Relaxed structures from a DFT study of these cases:
- Al on Ga's site near the interface of amorphous SiO2 on amorphous InGaZnO4
- Al on Ga's site with added H near the interface of amorphous SiO2 on amorphous InGaZnO4

They can include metastable forms and reference structures, such as a clean host or a free molecule. Learned potentials proposed many of the starting structures, and made any amorphous part.

A periodic cell (AlGa19HIn20O150Si35Zn20, net moment 1 μB), relaxed in r2SCAN:
246
Lattice="11 0 0 0 11 0 0 0 26.3236" pbc="T T T"
Si 9.363 10.123 0.066
O 4.781 10.278 0.072
O 7.678 9.979 0.221
O 9.822 0.591 0.386
O 6.745 1.877 0.397
Zn 0.53 5.745 0.488
O 1.599 7.46 0.523
Zn 8.846 2.156 0.588
O 4.674 3.736 0.58
O 2.153 2.506 0.704
Ga 6.3 0.149 0.76
O 2.133 10.425 0.823
O 9.635 5.987 0.895
In 5.457 5.769 0.966
O 10.122 9.082 1.086
O 6.723 7.434 1.189
In 8.809 7.588 1.76
Ga 0.951 8.766 1.871
Zn 2.955 3.882 1.964
O 9.004 3.257 2.146
In 1.878 1.028 2.201
O 1.034 4.735 2.168
O 6.022 10.743 2.509
O 4.227 5.402 2.666
Zn 4.526 9.39 2.663
Ga 10.635 3.64 2.846
O 2.663 8.471 2.845
O 10.893 7.517 3.077
O 0.711 10.287 3.127
O 5.931 2.751 3.155
O 0.412 2.053 3.313
Zn 7.81 2.529 3.437
O 3.476 10.936 3.363
O 3.1 2.554 3.451
O 8.191 8.597 3.476
Ga 5.428 4.405 3.749
O 6.974 5.434 3.689
Zn 3.56 6.975 3.748
Zn 0.747 5.924 3.811
Zn 7.446 10.325 3.824
Zn 6.732 7.323 4.006
In 5.039 1.13 4.07
O 8.528 0.886 4.212
O 5.065 8.21 4.239
Ga 2.189 9.872 4.184
O 10.276 4.59 4.476
In 10.608 0.651 4.644
In 9.847 8.186 4.787
O 2.294 6.147 4.955
Ga 2.53 2.199 5.175
O 6.242 10.835 5.322
O 1.701 0.552 5.418
O 4.721 4.59 5.442
In 8.29 4.939 5.365
O 7.223 3.149 5.579
O 8.146 7.031 5.599
O 2.501 8.98 5.717
O 10.339 9.89 5.728
O 4.232 1.855 5.927
Zn 5.209 9.225 6.014
O 10.989 7.04 6.189
O 10.072 1.916 6.295
O 1.828 3.545 6.29
Zn 10.812 3.722 6.299
Ga 3.11 4.977 6.29
H 7.452 7.34 6.294
In 7.912 1.227 6.36
Ga 1.766 7.491 6.499
Ga 5.602 3.51 6.742
O 6.35 7.945 7.121
O 9.409 4.946 7.245
In 2.027 10.455 7.28
O 2.89 6.37 7.445
O 4.274 10.093 7.547
O 6.132 1.829 7.613
Zn 10.043 9.804 7.641
Ga 4.526 0.921 7.679
O 6.581 4.921 7.654
Al 10.112 6.588 7.674
O 8.168 10.606 7.703
O 3.985 3.906 7.891
Ga 7.549 8.924 8.101
O 2.764 1.237 8.234
O 9.204 8.035 8.156
O 1.5 8.594 8.201
Zn 10.353 1.656 8.309
Ga 2.377 3.016 8.427
O 0.315 10.993 8.438
O 8.501 2.283 8.457
Zn 5.738 6.597 8.474
Ga 7.939 4.062 8.621
O 0.539 3.242 8.752
O 0.344 6.126 8.85
Ga 6.865 1.465 9.391
In 2.293 6.964 9.418
O 4.355 7.623 9.501
O 5.064 0.687 9.682
Ga 10.775 4.615 9.737
Zn 4.819 4.081 9.836
O 6.87 9.064 9.794
In 4.772 9.597 9.799
O 6.614 3.304 9.929
O 8.941 4.942 9.928
Zn 0.921 9.651 9.986
O 3.112 3.04 10.233
O 6.293 6.117 10.463
O 3.489 5.554 10.599
O 2.839 10.12 10.744
O 7.686 0.738 10.879
O 10.335 10.372 10.866
In 3.135 1.129 10.951
In 8.386 9.709 11.046
O 1.388 8.01 11.104
Ga 7.939 5.865 11.255
O 9.772 2.572 11.433
O 0.545 4.974 11.37
Ga 4.776 6.725 11.352
Zn 2.374 4.258 11.548
O 8.977 7.315 11.706
Ga 10.579 0.945 11.832
In 7.73 2.676 11.826
O 1.276 1.643 11.965
O 4.764 8.51 12.053
O 5.703 2.528 12.366
In 0.146 6.922 12.37
O 7.613 4.654 12.61
Zn 10.573 3.858 12.664
In 2.691 8.951 12.736
O 3.598 1.108 13.036
O 7.606 9.498 12.958
O 4.57 5.725 13.098
O 9.919 0.088 13.408
O 2.19 6.878 13.41
Si 5.093 1.54 13.535
O 2.455 4.175 13.48
Zn 8.529 7.883 13.603
Ga 5.756 9.195 13.551
O 5.916 0.141 13.663
O 10.228 5.526 13.669
O 10.426 8.423 13.707
O 1.375 10.212 13.756
Zn 7.892 0.233 13.856
In 5.95 4.215 13.912
Si 3.115 5.631 13.912
In 1.905 2.027 13.991
O 8.21 2.13 14.048
Si 10.839 9.927 14.14
O 10.858 2.697 14.176
O 6.605 7.706 14.387
O 4.072 9.211 14.52
O 5.069 2.527 14.79
Si 9.464 2.574 15.006
Si 9.757 5.478 15.212
O 8.644 6.67 15.424
O 3.426 5.653 15.501
O 9.096 4.053 15.57
O 6.373 5.267 15.566
Si 6.982 6.716 15.627
O 10.381 10.066 15.707
O 2.112 2.026 15.97
O 0.043 5.72 16.142
Si 4.045 9.684 16.087
O 9.713 1.576 16.25
O 5.384 10.571 16.283
O 7.899 10.778 16.441
O 2.739 10.52 16.505
Si 9.506 0.027 16.661
Si 3.59 5.111 17.024
O 6.632 7.41 17.039
Si 2.468 1.007 17.136
O 4.393 3.734 17.071
O 4.197 8.452 17.109
Si 6.513 0.177 17.24
O 6.311 1.775 17.39
O 2.09 4.942 17.637
Si 0.583 5.521 17.638
Si 4.963 2.519 17.938
Si 5.246 7.496 17.879
O 3.787 1.409 18.011
O 4.45 6.103 17.983
O 1.257 0.939 18.206
O 9.911 10.768 18.194
O 0.579 7.007 18.29
O 10.585 4.559 18.484
O 6.49 10.521 18.722
Si 10.917 0.72 19.049
O 10.072 2.08 19.29
O 5.733 8.069 19.324
O 5.364 3.08 19.413
O 2.621 8.1 19.609
Si 1.169 7.39 19.728
Si 10.343 3.591 19.756
Si 5.877 9.595 19.892
O 4.352 9.969 20.317
O 3.132 4.024 20.413
O 0.292 0.051 20.462
O 0.182 8.418 20.49
O 1.345 6.041 20.59
O 0.664 3.529 20.674
Si 4.712 3.849 20.658
O 9.113 4.132 20.688
O 5.284 5.357 20.858
Si 3.352 8.828 20.866
Si 1.789 4.581 21.089
O 6.725 9.74 21.25
Si 0.632 9.741 21.325
O 2.202 9.591 21.707
O 4.078 7.665 21.752
O 4.953 3.004 22.016
Si 5.038 6.4 22.07
Si 8.826 3.956 22.27
O 6.504 6.947 22.428
O 7.529 3.04 22.524
O 1.951 4.7 22.686
O 10.853 9.824 22.715
O 6.075 0.817 22.834
O 8.919 8.038 22.819
Si 6.769 10.355 22.767
Si 6.102 2.415 22.981
O 10.162 3.378 22.968
O 8.566 5.399 23.041
O 8.356 10.62 23.033
Si 7.879 6.884 23.227
O 4.401 5.55 23.324
Si 9.443 9.484 23.372
Si 2.955 5.037 23.893
O 6.151 9.366 23.864
O 5.769 2.843 24.511
Si 10.607 3.387 24.532
O 2.409 6.32 24.738
O 0.78 2.299 24.76
O 3.003 3.67 24.778
O 7.622 6.931 24.838
O 9.677 9.441 24.957
O 3.028 0.899 25.131
O 10.968 4.875 25.103
O 2.873 9.063 25.087
O 9.175 3.131 25.294
Si 2.271 2.344 25.411
In 8.734 5.218 25.574
Si 2.805 7.551 25.722
In 6.229 8.44 25.672
Si 3.184 10.456 25.905
Si 5.96 3.192 26.079
O 4.359 7.264 26.209
O 6.9 4.529 26.264

A periodic cell (AlGa19HIn20O150Si35Zn20, charge +1), relaxed in r2SCAN:
246
Lattice="11 0 0 0 11 0 0 0 26.3236" pbc="T T T"
Si 9.355 10.122 0.07
O 4.753 10.267 0.098
O 7.667 9.973 0.236
O 9.813 0.587 0.405
O 6.718 1.872 0.414
Zn 0.532 5.754 0.428
Zn 8.832 2.148 0.554
O 4.655 3.758 0.562
O 1.603 7.465 0.567
O 2.149 2.497 0.68
Ga 6.278 0.14 0.76
O 2.105 10.408 0.84
O 9.642 6.026 0.883
In 5.471 5.765 0.951
O 10.117 9.087 1.099
O 6.723 7.429 1.188
In 8.796 7.6 1.771
Zn 2.986 3.864 1.929
Ga 0.942 8.801 1.874
O 8.987 3.319 2.066
O 1.037 4.731 2.102
In 1.851 1.046 2.18
O 5.998 10.756 2.517
O 4.266 5.411 2.663
Zn 4.511 9.427 2.702
Ga 10.61 3.665 2.795
O 2.647 8.502 2.889
O 5.876 2.795 3.117
O 10.869 7.573 3.136
O 0.677 10.304 3.143
O 0.365 2.068 3.256
Zn 7.765 2.625 3.337
O 3.053 2.548 3.419
O 3.459 10.964 3.378
O 8.165 8.614 3.47
O 6.991 5.473 3.735
Zn 0.713 5.925 3.677
Zn 3.59 6.976 3.66
Ga 5.456 4.438 3.794
Zn 7.464 10.366 3.8
O 8.463 0.992 4.112
In 5.025 1.171 4.073
Zn 6.728 7.355 4.072
Ga 2.165 9.937 4.205
O 5.047 8.228 4.282
O 10.261 4.65 4.404
In 10.535 0.68 4.574
O 2.285 6.1 4.835
In 9.803 8.233 4.84
Ga 2.475 2.186 5.148
O 6.26 10.875 5.309
O 1.615 0.548 5.414
In 8.307 4.984 5.445
O 7.145 3.22 5.515
O 4.693 4.617 5.457
O 8.144 7.079 5.616
O 9.891 10.047 5.718
O 2.361 9.032 5.753
O 4.153 1.822 5.904
Zn 5.255 9.277 6.047
O 10.03 1.915 6.226
O 1.768 3.566 6.181
Zn 10.791 3.752 6.232
Ga 1.836 7.364 6.16
In 7.865 1.33 6.279
Ga 3.084 4.916 6.332
O 0.007 7.27 6.305
H 7.511 7.404 6.356
Ga 5.602 3.582 6.776
O 9.361 4.662 7.216
O 6.422 8.021 7.175
In 1.978 10.49 7.325
O 2.805 6.414 7.373
O 4.188 10.107 7.485
O 6.088 1.911 7.562
Zn 9.816 10.334 7.64
Ga 4.529 0.921 7.675
O 6.574 4.965 7.681
O 3.927 3.965 7.879
O 7.853 10.821 7.868
Al 10.774 7.615 8.032
Ga 7.534 9.03 8.204
O 2.786 1.261 8.29
Zn 10.42 1.885 8.266
O 9.316 8.496 8.34
O 0.307 0.182 8.402
O 8.53 2.259 8.416
O 1.249 8.661 8.361
Ga 2.436 3.034 8.549
Ga 8.021 4.064 8.54
Zn 5.806 6.618 8.517
O 0.628 3.38 8.782
O 0.396 6.307 8.976
Ga 7 1.333 9.271
In 2.395 6.995 9.429
O 4.39 7.653 9.434
O 5.143 0.63 9.614
Ga 10.757 4.761 9.671
O 6.686 3.23 9.877
O 8.939 4.952 9.914
O 6.893 8.974 9.906
In 4.83 9.585 9.91
Zn 4.95 4.061 9.962
Zn 0.975 9.69 10.125
O 3.227 3.057 10.299
O 6.273 6.053 10.502
O 3.511 5.578 10.623
O 2.887 10.133 10.765
O 7.72 0.66 10.859
O 10.37 10.389 10.857
In 3.182 1.136 10.986
In 8.453 9.647 11.113
O 1.481 8.011 11.167
Ga 7.959 5.842 11.259
O 9.759 2.551 11.406
O 0.534 4.978 11.351
Ga 4.801 6.674 11.452
Zn 2.358 4.277 11.553
O 8.988 7.308 11.707
Ga 10.594 0.961 11.832
In 7.709 2.617 11.75
O 1.302 1.648 11.938
O 4.789 8.482 12.064
O 5.69 2.508 12.345
In 0.21 6.899 12.393
Zn 10.505 3.868 12.618
O 7.654 4.6 12.589
In 2.722 8.929 12.81
O 7.652 9.47 13.021
O 3.602 1.095 13.067
O 4.615 5.675 13.133
O 9.937 0.081 13.394
O 2.239 6.847 13.441
Si 5.109 1.52 13.534
O 2.477 4.155 13.483
O 5.929 0.115 13.623
Zn 8.569 7.841 13.637
Ga 5.795 9.172 13.58
O 10.234 5.527 13.665
O 10.464 8.418 13.685
O 1.393 10.22 13.763
Zn 7.905 0.227 13.883
In 6.044 4.162 13.946
Si 3.151 5.591 13.943
In 1.897 2.031 13.989
O 8.206 2.124 14.038
O 10.852 2.698 14.127
Si 10.855 9.925 14.135
O 6.605 7.654 14.386
O 4.101 9.192 14.536
O 5.134 2.491 14.799
Si 9.472 2.564 14.984
Si 9.779 5.465 15.215
O 8.664 6.661 15.429
O 3.454 5.627 15.526
O 9.109 4.042 15.557
O 6.411 5.235 15.595
Si 6.997 6.693 15.644
O 10.378 10.047 15.696
O 2.124 2.017 15.966
O 0.07 5.703 16.134
Si 4.065 9.678 16.106
O 9.743 1.563 16.22
O 5.403 10.569 16.279
O 7.909 10.786 16.435
O 2.751 10.511 16.502
Si 9.519 0.023 16.653
O 6.645 7.399 17.048
Si 2.475 0.999 17.135
O 4.406 3.717 17.088
Si 3.605 5.094 17.052
O 4.219 8.448 17.127
Si 6.527 0.171 17.25
O 6.323 1.766 17.42
Si 0.595 5.52 17.641
O 2.101 4.936 17.655
Si 5.263 7.484 17.897
O 3.794 1.392 18.015
Si 4.969 2.503 17.962
O 4.466 6.092 18.002
O 1.262 0.933 18.202
O 9.918 10.771 18.186
O 0.585 7.011 18.277
O 10.584 4.567 18.48
O 6.503 10.498 18.724
Si 10.92 0.725 19.045
O 10.077 2.087 19.276
O 5.748 8.055 19.342
O 5.351 3.067 19.441
O 2.617 8.108 19.605
Si 10.336 3.598 19.75
Si 1.163 7.401 19.719
Si 5.883 9.585 19.902
O 4.357 9.964 20.317
O 3.118 4.034 20.43
O 0.284 0.064 20.465
O 0.175 8.431 20.477
O 1.333 6.056 20.587
O 0.648 3.544 20.682
Si 4.694 3.846 20.676
O 9.095 4.134 20.673
O 5.277 5.35 20.882
Si 3.345 8.833 20.863
Si 1.772 4.597 21.094
Si 0.624 9.748 21.32
O 6.723 9.737 21.266
O 2.194 9.599 21.704
O 4.06 7.666 21.756
O 4.922 3.004 22.04
Si 5.021 6.405 22.079
Si 8.805 3.956 22.253
O 6.485 6.957 22.444
O 7.508 3.041 22.509
O 1.928 4.732 22.695
O 10.841 9.821 22.712
O 6.063 0.817 22.846
O 8.907 8.034 22.837
Si 6.758 10.357 22.779
O 10.141 3.371 22.948
Si 6.088 2.414 22.981
O 8.548 5.393 23.04
O 8.342 10.617 23.061
Si 7.865 6.877 23.229
O 4.382 5.568 23.345
Si 9.436 9.482 23.377
Si 2.943 5.027 23.899
O 6.128 9.377 23.884
O 5.773 2.847 24.517
Si 10.581 3.378 24.508
O 2.995 3.636 24.749
O 0.752 2.291 24.752
O 2.399 6.272 24.814
O 7.606 6.917 24.845
O 9.675 9.438 24.967
O 2.994 0.869 25.13
O 10.934 4.869 25.085
O 2.854 9.04 25.104
O 9.146 3.127 25.269
Si 2.25 2.324 25.387
In 8.729 5.215 25.578
In 6.231 8.432 25.668
Si 2.802 7.536 25.753
Si 3.16 10.436 25.914
Si 5.949 3.19 26.081
O 4.36 7.268 26.237
O 6.904 4.514 26.293

A periodic cell (AlGa19HIn20O150Si35Zn20, charge +1), relaxed in r2SCAN:
246
Lattice="11 0 0 0 11 0 0 0 26.3236" pbc="T T T"
Si 9.367 10.128 0.074
O 4.772 10.255 0.114
O 7.68 9.962 0.235
O 9.81 0.591 0.435
O 6.739 1.869 0.406
Zn 0.525 5.743 0.492
O 1.604 7.452 0.537
Zn 8.842 2.164 0.597
O 4.679 3.741 0.586
O 2.163 2.501 0.712
Ga 6.305 0.14 0.76
O 2.118 10.411 0.831
In 5.464 5.761 0.95
O 9.624 5.989 0.892
O 10.13 9.079 1.088
O 6.715 7.43 1.203
In 8.803 7.597 1.738
Ga 0.961 8.773 1.863
Zn 2.966 3.878 1.963
In 1.873 1.028 2.2
O 9.008 3.254 2.164
O 1.036 4.733 2.177
O 6.032 10.743 2.515
Zn 4.527 9.401 2.647
O 4.251 5.409 2.667
O 2.679 8.475 2.843
Ga 10.639 3.641 2.857
O 10.902 7.515 3.076
O 0.716 10.284 3.134
O 5.94 2.75 3.159
O 0.423 2.056 3.327
O 3.479 10.942 3.357
Zn 7.818 2.528 3.452
O 3.109 2.558 3.452
O 8.199 8.591 3.467
O 6.984 5.432 3.709
Zn 3.569 6.979 3.747
Ga 5.438 4.403 3.752
Zn 0.753 5.924 3.815
Zn 7.456 10.321 3.824
Zn 6.739 7.322 4.005
In 5.044 1.128 4.067
O 8.534 0.881 4.222
O 5.079 8.214 4.228
Ga 2.199 9.874 4.183
O 10.272 4.593 4.482
In 10.618 0.651 4.649
In 9.86 8.186 4.775
O 2.307 6.143 4.947
Ga 2.539 2.196 5.175
O 6.247 10.832 5.316
O 1.712 0.549 5.418
O 4.73 4.589 5.44
In 8.289 4.942 5.388
O 7.237 3.146 5.57
O 8.163 7.037 5.59
O 2.511 8.978 5.71
O 10.329 9.89 5.721
O 4.244 1.856 5.922
Zn 5.221 9.226 6.015
O 0.001 7.043 6.177
O 10.082 1.917 6.295
O 1.836 3.546 6.279
Zn 10.823 3.723 6.308
Ga 3.118 4.976 6.288
H 7.474 7.351 6.288
In 7.926 1.232 6.367
Ga 1.776 7.492 6.498
Ga 5.605 3.506 6.742
O 6.369 7.948 7.117
O 9.425 4.95 7.234
In 2.044 10.451 7.282
O 2.9 6.371 7.439
O 4.282 10.093 7.537
O 6.141 1.831 7.607
O 6.599 4.922 7.634
Zn 10.057 9.801 7.639
Ga 4.537 0.918 7.682
Al 10.127 6.591 7.666
O 8.18 10.603 7.69
O 3.991 3.907 7.885
O 9.216 8.036 8.142
Ga 7.563 8.927 8.108
O 2.773 1.24 8.218
O 1.503 8.593 8.189
Zn 10.36 1.654 8.315
O 8.508 2.284 8.449
Ga 2.385 3.015 8.427
O 0.327 10.993 8.427
Zn 5.752 6.603 8.476
Ga 7.935 4.059 8.631
O 0.546 3.248 8.737
O 0.36 6.122 8.835
Ga 6.866 1.469 9.394
In 2.302 6.97 9.415
O 4.363 7.629 9.491
O 5.07 0.683 9.671
Ga 10.78 4.619 9.732
Zn 4.822 4.08 9.85
O 6.886 9.071 9.799
In 4.786 9.595 9.825
O 6.615 3.306 9.921
O 8.947 4.959 9.91
Zn 0.922 9.657 9.994
O 3.115 3.039 10.227
O 6.296 6.117 10.451
O 3.495 5.554 10.586
O 2.843 10.124 10.735
O 10.332 10.389 10.849
O 7.688 0.738 10.871
In 3.13 1.132 10.959
O 1.393 8.014 11.094
In 8.391 9.715 11.076
Ga 7.943 5.867 11.253
O 9.771 2.582 11.418
O 0.548 4.979 11.361
Ga 4.781 6.721 11.354
Zn 2.376 4.261 11.545
O 8.974 7.322 11.701
Ga 10.578 0.956 11.835
In 7.733 2.66 11.846
O 1.275 1.653 11.957
O 4.769 8.515 12.041
O 5.697 2.526 12.35
In 0.153 6.927 12.37
O 7.612 4.651 12.597
Zn 10.571 3.867 12.659
In 2.695 8.954 12.746
O 3.594 1.109 13.033
O 7.611 9.499 12.98
O 4.573 5.726 13.085
O 9.909 0.088 13.395
O 2.197 6.881 13.398
Si 5.092 1.54 13.526
O 2.457 4.179 13.471
Zn 8.531 7.877 13.611
Ga 5.757 9.194 13.557
O 5.914 0.141 13.651
O 10.231 5.534 13.663
O 10.43 8.428 13.695
O 1.371 10.223 13.738
Zn 7.884 0.222 13.924
In 5.953 4.217 13.915
Si 3.118 5.633 13.908
In 1.904 2.033 13.993
O 8.208 2.129 14.045
Si 10.837 9.934 14.131
O 10.853 2.695 14.159
O 6.591 7.692 14.373
O 4.069 9.212 14.514
O 5.072 2.529 14.779
Si 9.464 2.58 15.001
Si 9.758 5.486 15.21
O 8.64 6.678 15.41
O 3.433 5.652 15.493
O 9.095 4.06 15.557
O 6.379 5.263 15.567
Si 6.976 6.717 15.623
O 10.379 10.074 15.697
O 2.11 2.035 15.968
O 0.038 5.728 16.143
Si 4.042 9.687 16.086
O 9.717 1.583 16.243
O 5.387 10.566 16.273
O 7.897 10.792 16.414
O 2.737 10.53 16.491
Si 9.508 0.035 16.655
Si 3.59 5.11 17.02
O 6.625 7.419 17.029
Si 2.463 1.013 17.134
O 4.394 3.733 17.065
O 4.189 8.455 17.107
Si 6.512 0.177 17.235
O 6.306 1.773 17.388
O 2.089 4.941 17.626
Si 0.582 5.524 17.64
Si 4.96 2.52 17.939
Si 5.241 7.499 17.877
O 3.782 1.411 18.009
O 4.449 6.104 17.976
O 1.247 0.941 18.196
O 9.899 10.776 18.189
O 0.585 7.007 18.294
O 10.585 4.562 18.487
O 6.499 10.514 18.714
Si 10.91 0.725 19.047
O 10.067 2.085 19.293
O 5.733 8.069 19.321
O 5.362 3.083 19.413
O 2.625 8.098 19.615
Si 1.172 7.389 19.734
Si 10.343 3.595 19.76
Si 5.879 9.596 19.889
O 4.355 9.973 20.312
O 3.132 4.023 20.42
O 0.288 0.051 20.456
O 0.185 8.417 20.495
O 1.347 6.041 20.598
O 0.663 3.528 20.68
Si 4.712 3.853 20.658
O 9.118 4.142 20.701
O 5.282 5.362 20.862
Si 3.355 8.834 20.866
Si 1.788 4.579 21.094
Si 0.633 9.744 21.322
O 6.721 9.739 21.253
O 2.204 9.599 21.707
O 4.083 7.675 21.76
O 4.959 3.011 22.02
Si 5.036 6.405 22.072
Si 8.832 3.957 22.28
O 6.506 6.945 22.438
O 7.536 3.04 22.535
O 1.951 4.696 22.694
O 10.852 9.829 22.713
O 6.073 0.819 22.842
O 8.923 8.036 22.843
Si 6.763 10.357 22.769
Si 6.105 2.417 22.981
O 10.168 3.378 22.98
O 8.349 10.618 23.042
O 8.567 5.394 23.074
Si 7.878 6.885 23.238
O 4.401 5.556 23.332
Si 9.446 9.491 23.375
Si 2.96 5.027 23.894
O 6.139 9.377 23.877
O 5.774 2.846 24.516
Si 10.612 3.376 24.542
O 0.782 2.287 24.778
O 3.011 3.657 24.78
O 2.413 6.297 24.764
O 7.613 6.933 24.853
O 9.688 9.465 24.963
O 10.969 4.864 25.121
O 2.875 9.05 25.099
O 3.036 0.887 25.153
O 9.177 3.122 25.303
Si 2.278 2.336 25.416
In 8.738 5.212 25.558
Si 2.807 7.537 25.73
In 6.226 8.435 25.668
Si 3.179 10.441 25.918
Si 5.965 3.187 26.081
O 4.365 7.261 26.22
O 6.912 4.519 26.281

A periodic cell (AlGa19HIn20O150Si35Zn20, charge +1), relaxed in r2SCAN:
246
Lattice="11 0 0 0 11 0 0 0 26.3236" pbc="T T T"
O 6.894 4.55 -0.001
Si 9.327 10.117 0.122
O 4.745 10.29 0.102
O 7.636 9.973 0.182
O 6.74 1.902 0.422
O 9.755 0.58 0.52
Zn 0.455 5.786 0.513
O 1.567 7.47 0.515
O 4.662 3.758 0.571
Ga 6.299 0.165 0.737
Zn 8.872 2.205 0.691
O 2.185 2.474 0.725
O 2.073 10.397 0.81
In 5.423 5.809 0.917
O 9.559 6.052 0.968
O 6.622 7.507 1.165
O 10.017 9.056 1.179
Ga 0.97 8.791 1.838
Zn 3.1 3.825 1.932
In 8.616 7.599 1.851
O 1.112 4.701 2.123
In 1.905 1.01 2.209
O 9.111 3.257 2.296
O 6.104 10.787 2.504
O 4.363 5.413 2.695
Zn 4.67 9.375 2.677
O 2.772 8.441 2.82
Ga 10.755 3.648 2.98
O 0.063 7.521 3.079
O 0.776 10.268 3.137
O 6.062 2.84 3.174
O 3.546 10.932 3.292
O 0.527 2.05 3.434
O 3.194 2.536 3.434
Zn 7.91 2.449 3.542
Zn 1.123 6.004 3.553
O 8.189 8.51 3.683
Ga 5.615 4.505 3.794
Zn 3.787 7.016 3.775
Zn 7.433 10.266 3.88
In 5.066 1.204 4.005
O 7.067 5.634 3.982
Ga 2.3 9.835 4.133
O 8.62 0.773 4.262
O 5.221 8.244 4.265
O 10.488 4.62 4.598
In 10.693 0.569 4.702
In 9.988 8.168 4.737
O 2.457 6.165 4.938
Zn 6.888 7.387 4.946
Ga 2.573 2.199 5.153
O 6.205 10.897 5.291
O 1.804 0.529 5.396
O 4.803 4.565 5.447
In 8.455 4.904 5.401
O 7.345 3.113 5.588
H 0.245 6.025 5.671
O 2.752 8.995 5.671
O 10.726 9.732 5.774
O 4.281 1.883 5.91
O 8.751 6.928 5.911
Zn 5.086 9.329 5.983
O 0.252 6.865 6.181
O 1.893 3.549 6.263
Ga 3.205 4.931 6.296
In 7.948 1.195 6.392
O 10.145 1.799 6.358
Zn 10.892 3.582 6.444
Ga 2.042 7.516 6.489
Ga 5.667 3.479 6.737
O 6.274 7.913 6.935
O 9.477 4.793 7.314
In 2.029 10.457 7.252
O 8.273 10.42 7.406
O 3.075 6.339 7.452
Al 9.955 6.575 7.544
O 6.154 1.797 7.622
O 6.618 4.895 7.638
Zn 10.12 9.72 7.648
O 4.267 10.135 7.581
Ga 4.508 0.962 7.668
O 4.027 3.866 7.898
Ga 7.565 8.801 7.914
O 1.557 8.55 8.053
O 2.74 1.253 8.186
O 9.246 8.032 8.271
Zn 10.355 1.588 8.41
Zn 5.647 6.599 8.367
O 8.499 2.202 8.474
Ga 2.398 3.02 8.451
O 0.352 10.935 8.488
Ga 7.949 4.005 8.626
O 0.545 3.25 8.707
O 0.298 6.158 8.73
Ga 6.793 1.472 9.442
In 2.235 6.969 9.386
O 4.322 7.644 9.474
Ga 10.754 4.675 9.647
O 6.86 9.108 9.598
O 5.009 0.716 9.698
Zn 4.824 4.117 9.849
In 4.765 9.611 9.772
O 6.608 3.302 9.928
O 8.919 4.928 9.918
Zn 0.91 9.72 10.064
O 3.11 3.046 10.242
O 6.234 6.094 10.404
O 3.434 5.575 10.559
O 2.823 10.131 10.744
O 7.638 0.706 10.877
O 10.27 10.394 10.859
In 3.132 1.14 10.989
O 1.339 8.027 11.05
In 8.338 9.653 10.958
Ga 7.887 5.858 11.211
O 0.508 4.997 11.303
Ga 4.735 6.741 11.307
O 9.737 2.556 11.411
Zn 2.333 4.28 11.523
O 8.916 7.321 11.656
In 7.708 2.661 11.847
Ga 10.542 0.943 11.858
O 1.25 1.631 11.955
O 4.747 8.521 12.021
O 5.667 2.52 12.341
In 0.105 6.934 12.334
Zn 10.538 3.875 12.61
O 7.571 4.661 12.579
In 2.68 8.953 12.738
O 7.56 9.492 12.877
O 3.57 1.115 13.063
O 4.535 5.738 13.056
O 9.889 0.083 13.419
O 2.417 4.194 13.449
O 2.16 6.891 13.365
Si 5.076 1.549 13.537
Ga 5.731 9.206 13.533
O 10.212 5.53 13.64
Zn 8.481 7.888 13.565
O 5.899 0.147 13.654
O 10.376 8.416 13.674
O 1.336 10.186 13.732
Zn 7.874 0.213 13.81
In 5.919 4.241 13.897
Si 3.085 5.646 13.885
In 1.874 2.062 13.989
O 8.183 2.122 14.017
O 10.823 2.704 14.123
Si 10.805 9.908 14.137
O 6.587 7.734 14.376
O 4.05 9.222 14.503
O 5.064 2.551 14.777
Si 9.44 2.572 14.974
Si 9.733 5.482 15.188
O 8.617 6.672 15.394
O 9.068 4.052 15.529
O 6.334 5.296 15.546
O 3.399 5.661 15.471
Si 6.96 6.738 15.617
O 10.347 10.041 15.702
O 2.081 2.059 15.964
O 0.004 5.721 16.136
Si 4.022 9.709 16.073
O 9.703 1.568 16.208
O 5.36 10.597 16.263
O 7.872 10.788 16.436
O 2.714 10.552 16.474
Si 9.481 0.026 16.646
Si 3.567 5.129 17.003
O 6.609 7.433 17.028
Si 2.441 1.032 17.125
O 4.376 3.756 17.061
O 4.174 8.482 17.1
Si 6.487 0.195 17.231
O 6.288 1.793 17.381
O 2.066 4.956 17.612
Si 0.555 5.528 17.633
Si 4.941 2.538 17.931
Si 5.222 7.521 17.869
O 3.761 1.431 17.998
O 4.422 6.129 17.958
O 1.23 0.957 18.194
O 9.888 10.782 18.179
O 0.555 7.009 18.294
O 10.571 4.56 18.49
O 6.448 10.539 18.714
Si 10.893 0.728 19.04
O 10.045 2.086 19.295
O 5.708 8.087 19.318
O 5.342 3.094 19.41
O 2.593 8.105 19.62
Si 1.142 7.39 19.735
Si 10.326 3.595 19.764
Si 5.851 9.613 19.892
O 4.329 9.976 20.337
O 0.272 0.047 20.447
O 3.112 4.028 20.413
O 0.152 8.412 20.505
O 1.321 6.039 20.596
O 0.643 3.522 20.687
Si 4.692 3.86 20.656
O 9.11 4.146 20.714
O 5.259 5.37 20.864
Si 3.323 8.835 20.876
Si 1.768 4.579 21.089
O 6.716 9.773 21.244
Si 0.6 9.744 21.325
O 2.168 9.593 21.718
O 4.051 7.672 21.765
O 4.938 3.025 22.023
Si 5.015 6.411 22.075
Si 8.813 3.972 22.292
O 6.486 6.957 22.433
O 7.517 3.056 22.537
O 1.933 4.688 22.69
O 10.812 9.851 22.712
Si 6.732 10.371 22.768
O 6.055 0.84 22.85
O 8.904 8.051 22.891
Si 6.087 2.437 22.986
O 10.131 3.391 23.024
O 8.546 5.411 23.075
O 8.308 10.613 23.109
Si 7.852 6.893 23.245
O 4.381 5.561 23.338
Si 9.431 9.505 23.422
O 6.056 9.384 23.837
Si 2.935 5.031 23.89
O 5.771 2.877 24.524
Si 10.565 3.408 24.587
O 2.363 6.306 24.738
O 0.739 2.327 24.832
O 2.981 3.666 24.789
O 7.563 6.937 24.856
O 9.725 9.494 25.006
O 2.988 0.887 25.133
O 10.906 4.914 25.146
O 2.847 9.061 25.076
Si 2.253 2.341 25.424
O 9.149 3.155 25.378
In 8.713 5.265 25.604
In 6.173 8.47 25.629
Si 2.765 7.547 25.698
Si 3.15 10.446 25.904
Si 5.966 3.208 26.09
O 4.32 7.263 26.174
